Relaxed structures: amorphous Hf67Si14Ba13Al6 oxide

A learned potential made each cell by melting and quenching, and DFT then relaxed it at 0 K.

A cell of the glass, with its volume free (Al2Ba5Hf24O66Si5), relaxed in r2SCAN+rVV10:
102
Lattice="11.2123 0 0 0 11.2123 0 0 0 11.2123" pbc="T T T"
O 6.903 3.48 0.001
Hf 0.32 7.569 0.064
O 4.202 9.591 0.12
O 0.436 9.664 0.15
Hf 4.891 3.984 0.393
O 5.682 5.812 0.421
Hf 4.218 7.417 0.375
O 2.29 7.95 0.42
Hf 8.555 8.654 0.602
O 3.392 2.527 0.692
Hf 2.35 10.09 0.736
O 3.265 5.452 0.841
O 10.942 0.947 1.035
Hf 8.777 3.089 1.017
O 5.469 0.693 1.245
Hf 1.361 2.147 1.309
O 0.598 5.871 1.326
O 9.95 7.402 1.378
O 8.223 5.047 1.613
O 8.989 10.275 1.659
Si 2.024 5.336 1.901
O 2.649 0.537 2.038
O 8.417 1.651 2.196
O 10.351 3.71 2.267
O 4.687 7.889 2.331
O 5.097 3.594 2.391
O 1.785 3.83 2.484
Hf 9.94 5.683 2.524
O 7.658 8.055 2.464
Hf 4.375 1.791 2.578
O 2.088 9.421 2.625
Hf 9.942 0.413 2.75
O 2.383 6.317 3.149
Ba 6.608 10.392 3.089
O 0.513 1.638 3.226
Ba 6.021 5.777 3.173
Hf 3.301 8.209 3.732
Si 8.308 7.783 3.948
O 0.123 10.54 4.001
Hf 2.078 11.108 3.969
O 5.65 1.283 4.063
O 8.461 6.152 4.077
O 9.796 8.294 4.116
O 3.048 1.717 4.165
Hf 0.256 3.334 4.272
O 11.175 5.417 4.295
O 8.786 0.491 4.45
O 3.69 9.962 4.589
Al 11.068 9.077 4.927
O 9.508 3.064 4.976
O 1.353 8.147 5.007
O 7.242 8.403 5.013
Hf 1.81 6.09 5.177
O 3.734 6.834 5.22
O 2.094 4.082 5.31
Si 8.725 1.725 5.484
Si 5.891 1.241 5.677
O 0.536 2.135 5.901
O 7.215 2.206 5.941
Hf 2.656 2.25 6.135
O 6.341 10.928 6.059
O 2.002 0.187 6.189
O 10.552 9.832 6.433
O 4.649 1.909 6.45
Al 6.815 9.294 6.481
Ba 8.861 5.21 6.647
O 9.313 1.067 6.878
Hf 0.116 0.455 7.036
O 1.901 6.409 7.232
O 5.541 8.557 7.422
Ba 3.108 9.307 7.382
O 10.598 7.252 7.548
O 8.027 8.842 7.742
Ba 4.308 5.342 7.897
O 2.436 2.834 8.009
O 11.175 4.767 7.958
Si 0.549 6.27 8.128
Hf 9.976 9.076 8.291
O 8.866 3.34 8.384
O 0.543 10.245 8.62
O 11.19 1.575 8.736
O 7.006 5.958 8.713
Hf 8.453 1.429 8.811
Hf 6.566 7.974 9.116
O 9.326 10.822 9.289
O 6.697 1.037 9.434
Hf 10.668 3.512 9.446
O 4.021 0.512 9.464
O 4.686 7.421 9.634
O 4.328 3.636 9.732
O 0.898 6.584 9.656
Hf 2.934 2.147 9.783
O 9.872 8.282 10.173
Hf 11.011 0.202 10.34
O 9.455 1.978 10.543
O 6.849 9.556 10.515
Hf 7.596 5.315 10.592
Hf 5.54 11.136 10.619
O 1.044 3.124 10.724
O 9.535 4.681 10.652
O 1.799 0.623 10.829
O 7.514 7.247 10.872

A cell of the glass, with its volume free (Al2Ba4Hf24O65Si5), relaxed in r2SCAN+rVV10:
100
Lattice="11.0699 0 0 0 11.0699 0 0 0 11.0699" pbc="T T T"
O 2.067 5.576 0.046
O 8.383 5.549 0.053
Hf 8.303 9.605 0.308
O 7.969 3.091 0.356
O 5.651 5.901 0.524
O 8.218 0.521 0.553
Hf 2.216 7.596 0.929
O 2.731 0.556 0.972
O 5.469 0.761 1.137
O 5.54 3.284 1.103
Hf 5.416 7.825 1.146
O 0.015 0.495 1.15
O 2.855 3.372 1.235
Hf 7.138 1.761 1.736
Hf 8.909 4.504 1.704
O 0.559 6.537 1.688
O 6.823 9.14 1.713
O 10.792 3.838 1.752
O 1.06 9.088 1.881
Hf 4.135 1.826 2.05
Hf 1.51 4.724 2.028
Hf 5.131 4.925 2.236
O 3.728 8.441 2.247
O 9.269 9.331 2.231
O 3.2 5.96 2.35
Hf 1.42 0.001 2.542
O 7.124 4.721 2.637
O 8.77 2.512 2.72
O 9.146 6.481 2.701
Hf 10.706 7.933 2.771
O 5.636 6.821 3.068
Al 7.764 9.461 3.181
O 7.403 0.071 3.441
O 3.309 0.531 3.377
O 0.908 1.703 3.369
O 5.833 1.929 3.463
O 4.196 3.734 3.643
Hf 10.439 2.827 3.733
O 0.801 4.502 4.014
Hf 3.448 7.3 3.98
O 1.444 7.379 4.016
Hf 7.6 6.143 4.079
O 9.266 4.513 4.331
O 7.567 8.249 4.431
Si 6.42 0.839 4.498
O 1.317 10.21 4.527
O 10.348 7.991 4.822
Si 4.676 4.319 5.108
O 6.242 4.962 5.121
Hf 10.765 5.71 5.217
O 3.839 5.753 5.2
Hf 3.329 10.729 5.17
O 5.345 11.014 5.289
O 9.939 1.725 5.408
O 3.269 8.697 5.493
O 7.319 1.567 5.681
O 8.593 10.394 5.768
O 8.693 6.374 5.886
Hf 1.069 8.648 5.86
Si 8.768 0.866 6.137
Hf 8.766 8.434 6.178
O 4.582 3.452 6.428
O 1.054 6.702 6.44
O 2.833 0.706 6.658
Ba 8.125 3.908 6.825
O 10.837 4.573 6.859
O 10.435 9.023 7.157
Ba 0.776 1.956 7.463
Ba 5.075 6.099 7.558
O 8.957 1.218 7.708
O 1.66 9.174 7.829
Ba 4.987 1.386 7.905
O 7.867 8.16 8.002
Hf 1.013 5.733 8.187
O 5.081 8.699 8.221
O 2.766 6.665 8.497
O 1.712 3.966 8.785
O 7.303 5.446 8.807
O 10.491 6.803 8.871
Al 6.618 9.066 8.911
Hf 3.225 8.622 9.03
O 7 2.695 9.094
Hf 11 8.906 9.132
O 7.257 10.602 9.442
O 4.788 4.386 9.521
Hf 8.54 6.828 9.622
Hf 8.314 1.337 9.679
O 3.657 10.517 9.695
O 1.253 0.447 9.844
O 3.338 2.01 9.931
O 10.215 2.013 10.049
O 9.992 10.564 9.958
Hf 3.035 4.009 10.268
O 1.473 8.479 10.315
Si 2.8 0.575 10.416
Hf 6.626 4.309 10.395
O 6.964 8.151 10.445
Si 10.92 0.694 10.667
O 9.604 8.263 10.656
O 3.948 7.898 10.836

A cell of the glass, with its volume free (Al2Ba5Hf23O64Si5), relaxed in r2SCAN+rVV10:
99
Lattice="10.9491 0 0 0 10.9491 0 0 0 10.9491" pbc="T T T"
O 1.591 2.153 0.101
Hf 10.881 0.934 0.216
O 9.335 2.408 0.213
O 4.812 4.568 0.154
Hf 0.31 5.558 0.236
O 1.25 10.241 0.165
O 9.515 10.408 0.359
Hf 6.165 6.118 0.518
O 6.625 8.315 0.604
Ba 6.696 2.31 0.694
O 3.741 8.857 0.881
O 9.602 5.427 1.232
O 1.338 6.988 1.247
Hf 2.854 3.559 1.324
O 4.098 1.978 1.364
Hf 1.985 8.957 1.586
O 7.153 4.61 1.664
O 7.395 10.748 1.724
O 0.879 4.308 1.872
Hf 5.431 8.707 2.12
O 10.597 1.085 2.199
O 5.319 6.736 2.178
O 9.304 8.448 2.325
Si 8.611 4.88 2.355
O 4.865 10.697 2.369
Hf 9.297 10.438 2.497
O 3.268 4.948 2.658
Al 3.447 0.955 2.804
O 2.161 2.286 2.905
O 2.246 10.531 2.908
O 9.228 3.635 3.234
Hf 1.654 6.03 3.23
Hf 0.27 2.816 3.337
O 8.21 6.17 3.309
Si 9.285 7.39 3.537
O 2.056 8.082 3.46
Hf 6.22 0.259 3.799
O 6.884 2.205 3.778
O 10.695 6.639 3.767
O 6.522 9.016 3.802
Ba 5.535 4.812 3.968
O 8.353 0.193 4.188
O 10.595 9.913 4.183
O 4.343 1.111 4.36
O 1.006 4.296 4.537
Hf 1.587 9.634 4.754
O 4.798 7.222 4.966
O 8.809 8.047 4.987
O 10.476 1.898 5.071
O 2.449 6.173 5.139
Hf 8.365 2.373 5.179
Hf 6.566 7.88 5.613
O 3.515 9.478 5.6
O 2.122 0.579 5.748
Hf 9.158 10.054 5.72
O 5.855 10.628 5.742
Al 4.035 0.188 5.849
O 3.946 3.485 5.764
O 6.994 5.976 5.898
Hf 2.311 4.441 6.088
O 8.992 4.017 6.164
Ba 10.546 6.13 6.275
Hf 3.377 7.599 6.345
O 1.349 8.262 6.264
O 6.705 2.965 6.416
O 8.276 0.834 6.647
Hf 0.625 1.275 6.815
O 7.673 9.228 6.903
O 10.666 10.452 6.933
O 1.022 3.349 7.197
Hf 4.949 2.865 7.296
O 5.333 7.753 7.335
Hf 7.564 4.73 7.374
O 4.727 0.864 7.518
O 2.884 5.756 7.628
Hf 6.728 10.856 7.616
O 8.699 6.349 7.968
O 5.609 4.556 8.236
O 1.804 1.051 8.466
O 3.306 8.591 8.521
O 3.502 3.167 8.774
Si 4.862 8.227 8.818
Ba 0.714 9.015 8.8
O 10.469 1.781 9.04
O 8.166 3.494 8.969
Hf 1.48 2.965 9.199
O 5.775 9.507 9.222
Hf 3.96 5.131 9.339
Si 8.861 7.003 9.448
O 7.21 0.53 9.545
O 8.625 8.612 9.461
Si 9.5 3.002 9.662
O 10.709 4.144 9.691
O 4.937 6.912 9.818
O 10.464 6.868 9.831
Ba 3.658 0.215 10.145
O 7.794 6.2 10.334
O 2.191 4.706 10.427
Hf 7.639 9.853 10.669

A cell of the glass, with its volume free (Al2Ba5Hf24O66Si5), relaxed in r2SCAN+rVV10:
102
Lattice="11.2405 0 0 0 11.2405 0 0 0 11.2405" pbc="T T T"
O 9.694 5.177 0.116
O 8.113 3.082 0.247
Hf 7.619 5.054 0.163
Hf 1.447 7.276 0.216
O 1.79 9.22 0.229
Hf 5.461 7.596 0.346
O 3.094 0.46 0.518
O 1.173 5.156 0.469
O 3.467 6.779 0.526
O 5.332 2.043 0.639
O 7.521 7.042 0.886
O 8.901 9.605 0.863
O 2.453 2.797 1.03
Hf 3.141 4.734 1.087
O 7.431 0.584 1.277
Hf 3.369 9.841 1.263
Hf 9.436 7.705 1.424
O 10.661 3.11 1.665
O 9.997 0.576 1.805
Si 8.599 10.881 1.812
Hf 6.959 2.401 1.91
Hf 3.835 1.734 2.14
O 7.067 4.506 2.063
O 0.405 7.2 2.131
Hf 0.039 5.111 2.18
O 4.982 8.415 2.188
O 4.334 3.906 2.44
Si 10.126 1.946 2.73
O 9.455 5.953 2.673
O 2.086 5.295 2.753
O 3.941 11.046 2.919
O 2.086 9.238 2.959
O 9.917 8.753 3.095
O 8.617 2.375 3.218
O 8.173 10.514 3.327
O 5.604 2.012 3.388
Hf 7.845 5.266 3.793
O 11.174 1.759 3.921
O 2.872 2.173 3.91
Hf 0.478 8.428 3.931
O 7.246 7.135 3.975
O 0.069 4.516 4.1
Hf 5.303 7.936 4.091
Al 2.643 5.873 4.288
O 4.388 6.101 4.29
Hf 4.617 3.653 4.474
Hf 8.357 8.905 4.53
Hf 2.971 10.336 4.563
Hf 1.242 2.986 4.849
O 6.449 4.274 4.831
O 1.304 6.831 4.975
O 6.396 9.376 4.955
O 3.752 8.674 5.1
Ba 7.204 0.814 5.229
O 1.031 10.047 5.185
O 2.781 4.402 5.282
O 8.932 5.034 5.449
O 10.085 7.798 5.393
Hf 10.699 5.769 5.748
O 8.909 10.026 6.009
O 4.796 2.509 6.221
O 1.613 1.768 6.393
O 3.296 11.061 6.491
O 0.359 4.066 6.609
Hf 1 10.979 7.1
Ba 7.269 4.102 7.299
Hf 3.458 1.662 7.384
O 7.613 7.68 7.355
Hf 9.562 8.762 7.418
O 10.755 0.964 7.475
O 7.898 1.6 7.537
O 10.48 6.54 7.586
Ba 2.531 5.714 7.689
O 0.153 9.402 7.936
Hf 0.385 2.628 8.109
O 2.364 3.093 8.433
O 4.907 5.357 8.383
Ba 5.475 9.911 8.553
O 8.763 10.385 8.59
O 1.941 0.526 8.745
Si 8.307 0.698 8.812
Si 7.645 7.272 8.921
O 10.455 4.084 9.122
O 4.373 1.416 9.23
O 9.115 7.894 9.33
O 7.941 5.713 9.371
Hf 10.418 6.209 9.564
O 1.145 6.67 9.56
O 6.886 0.546 9.667
O 6.202 3.466 9.705
O 6.378 7.86 9.728
O 9.38 1.453 9.816
Si 5.037 4.609 9.772
Al 5.832 1.801 10.2
O 0.608 2.18 10.27
Hf 2.609 1.987 10.374
O 3.667 3.98 10.404
Ba 10.912 10.48 10.401
Hf 10.07 3.05 10.851
O 5.59 5.541 11.037
O 4.615 9.292 10.996
O 10.673 7.642 11.126

A cell of the glass, with its volume free (Al2Ba4Hf24O65Si5), relaxed in r2SCAN+rVV10:
100
Lattice="10.9928 0 0 0 10.9928 0 0 0 10.9928" pbc="T T T"
Hf 6.983 1.618 0.037
O 10.864 10.311 0.078
Si 7.568 5.142 0.196
O 4.672 8.156 0.162
O 6.116 5.868 0.403
O 2.144 9.021 0.549
O 0.375 5.354 0.723
Si 0.546 8.95 0.67
O 6.056 10.813 0.655
O 8.099 8.522 0.841
Hf 3.915 9.984 0.776
O 4.834 2.466 0.929
O 8.601 0.616 1.17
O 3.02 5.172 1.174
Hf 10.663 0.943 1.347
O 10.206 2.879 1.437
O 8.114 4.825 1.682
Hf 1.096 3.796 1.751
O 6.987 2.611 1.959
Hf 7.479 10 2.024
O 1.558 1.799 2.089
Ba 9.642 6.667 2.248
O 0.143 8.628 2.186
Si 5.422 2.917 2.386
O 3.679 10.739 2.59
Al 3.47 5.259 2.835
Hf 8.759 3.279 2.869
O 4.998 4.393 2.963
O 0.25 10.917 3.015
O 5.909 9.27 3.159
O 10.523 4.425 3.303
O 3.652 6.869 3.41
O 7.16 0.498 3.485
O 2.058 4.449 3.532
O 4.912 1.95 3.57
Hf 2.11 0.484 3.664
O 8.781 9.457 3.724
Hf 5.264 0.014 4.124
O 9.412 1.79 4.113
Hf 10.801 9.211 4.163
Ba 6.117 6.942 4.333
O 0.559 7.089 4.262
O 7.665 4.09 4.406
O 1.836 9.496 4.507
Hf 0.471 5.172 4.934
Hf 2.521 7.612 4.866
Hf 8.357 0.167 5.047
O 1.523 1.927 4.984
O 3.617 0.35 5.209
O 10.393 10.801 5.434
O 9.394 5.864 5.528
Ba 3.772 3.146 5.693
Hf 10.759 1.749 5.804
O 6.405 0.281 5.927
O 4.252 7.674 5.898
O 2.194 5.739 5.957
O 10.514 3.753 6.109
Hf 8.387 3.927 6.175
O 10.364 8.373 6.191
O 8.62 1.899 6.467
O 7.727 8.442 6.587
O 4.688 5.068 7.047
O 1.888 8.041 6.987
O 6.56 3.079 7.149
Hf 8.946 6.943 7.082
O 8.596 10.686 7.335
O 7.751 5.344 7.541
Si 0.392 8.418 7.451
Hf 3.582 6.735 7.561
Ba 2.895 10.674 7.596
Hf 7.033 1.143 7.766
O 0.119 1.407 7.776
Si 7.881 9.339 8.024
O 10.637 7.162 8.285
O 0.487 9.784 8.283
O 2.777 2.329 8.362
O 4.061 8.611 8.397
Hf 6.018 4.522 8.457
O 6.477 10.087 8.516
O 0.11 4.513 8.845
O 7.569 7.775 8.901
O 5.249 6.499 8.951
Hf 10.106 0.136 9.111
Hf 0.941 2.782 9.112
O 5.701 1.732 9.329
O 9.05 9.392 9.285
Hf 5.644 8.416 9.44
O 8.258 1.178 9.453
O 2.52 6.33 9.454
O 4.492 4.232 9.795
Hf 0.577 6.068 9.92
Hf 3.798 2.3 10.174
O 10.901 1.566 10.31
O 7.273 3.811 10.257
Al 8.83 7.92 10.347
O 3.481 0.287 10.384
O 8.713 6.128 10.535
O 2.001 3.132 10.807
Hf 4.196 5.972 10.802
O 10.714 7.809 10.78

A cell of the glass, with its volume free (Al2Ba5Hf23O64Si5), relaxed in r2SCAN+rVV10:
99
Lattice="11.148 0 0 0 11.148 0 0 0 11.148" pbc="T T T"
O 10.592 0.29 0.224
O 6.119 3.503 0.225
O 5.736 6.012 0.25
O 2.298 8.478 0.167
Hf 0.959 10.029 0.739
Hf 8.908 10.633 0.795
O 5.284 8.761 0.906
Hf 6.233 1.577 1.018
O 1.815 2.365 1.219
Si 6.145 4.792 1.209
O 10.24 9.102 1.233
Si 9.133 4.866 1.413
O 2.933 10.69 1.415
O 10.039 6.242 1.548
O 7.824 8.193 1.457
Hf 10.838 1.857 1.611
O 6.921 10.93 1.675
Hf 3.353 8.667 1.817
O 7.592 5.129 1.921
O 4.531 1.666 2.022
Ba 1.685 5.149 2.097
Al 9.446 7.797 2.064
O 9.904 3.668 2.209
O 0.712 0.226 2.35
O 9.272 0.783 2.379
O 5.063 4.548 2.408
O 3.655 6.841 2.51
O 1.397 8.792 2.625
Hf 6.352 9.119 2.644
O 7.04 2.41 2.687
Hf 2.573 1.106 2.789
O 0.71 2.572 3.472
O 4.565 9.582 3.492
Hf 5.211 2.835 3.753
O 9.485 7.91 3.822
O 7.737 9.953 3.846
Hf 7.914 0.928 3.855
Hf 4.685 5.947 4.027
O 6.002 7.567 4.016
O 3.382 2.346 4.24
O 9.873 5.309 4.341
Hf 1.049 9.522 4.42
O 2.791 5.36 4.509
O 2.196 11.074 4.451
Hf 10.592 3.439 4.624
O 6.048 1.285 4.718
O 9.158 2.089 4.927
O 5.661 4.413 4.938
Si 10.055 6.782 4.922
O 0.433 7.344 5.129
O 10.441 10.293 5.25
O 2.618 8.536 5.354
Hf 4.705 8.792 5.386
Hf 8.632 9.17 5.518
O 7.971 0.111 5.888
Hf 2.181 6.562 5.932
O 4.344 6.843 5.957
O 0.613 4.717 6.076
O 9.117 7.192 6.177
O 4.613 10.52 6.358
O 11.023 2.426 6.489
O 6.79 8.681 6.462
Hf 6.086 0.599 6.629
Ba 2.614 1.242 6.566
Hf 9.79 0.635 6.79
Ba 6.76 5.683 7.006
Si 0.306 3.766 7.358
O 9.172 9.739 7.448
O 5.227 2.117 7.521
O 1.995 6.254 7.912
O 0.213 0.339 7.95
O 2.353 10.07 8.073
O 1.645 3.402 8.234
O 10.263 4.196 8.35
O 6.615 10.804 8.31
O 8.72 1.371 8.391
Hf 7.562 8.989 8.406
O 4.839 4.95 8.644
O 7.392 3.726 8.818
Si 1.096 10.55 8.932
Hf 2.9 4.903 9.044
Hf 5.535 3.129 9.257
O 5.793 8.277 9.259
Al 7.519 0.582 9.556
O 8.237 7.444 9.587
Hf 9.108 3.106 9.688
Ba 10.863 6.912 9.737
O 3.563 2.978 9.825
O 0.325 9.467 9.848
Ba 4.188 10.199 9.803
O 1.758 0.466 10.099
O 5.874 1.21 10.156
O 7.953 10.089 10.236
Hf 1.699 2.496 10.419
O 1.804 4.827 10.657
O 10.877 2.718 10.756
Hf 6.658 7.636 10.898
O 8.234 1.516 10.985
O 9.001 4.632 10.974
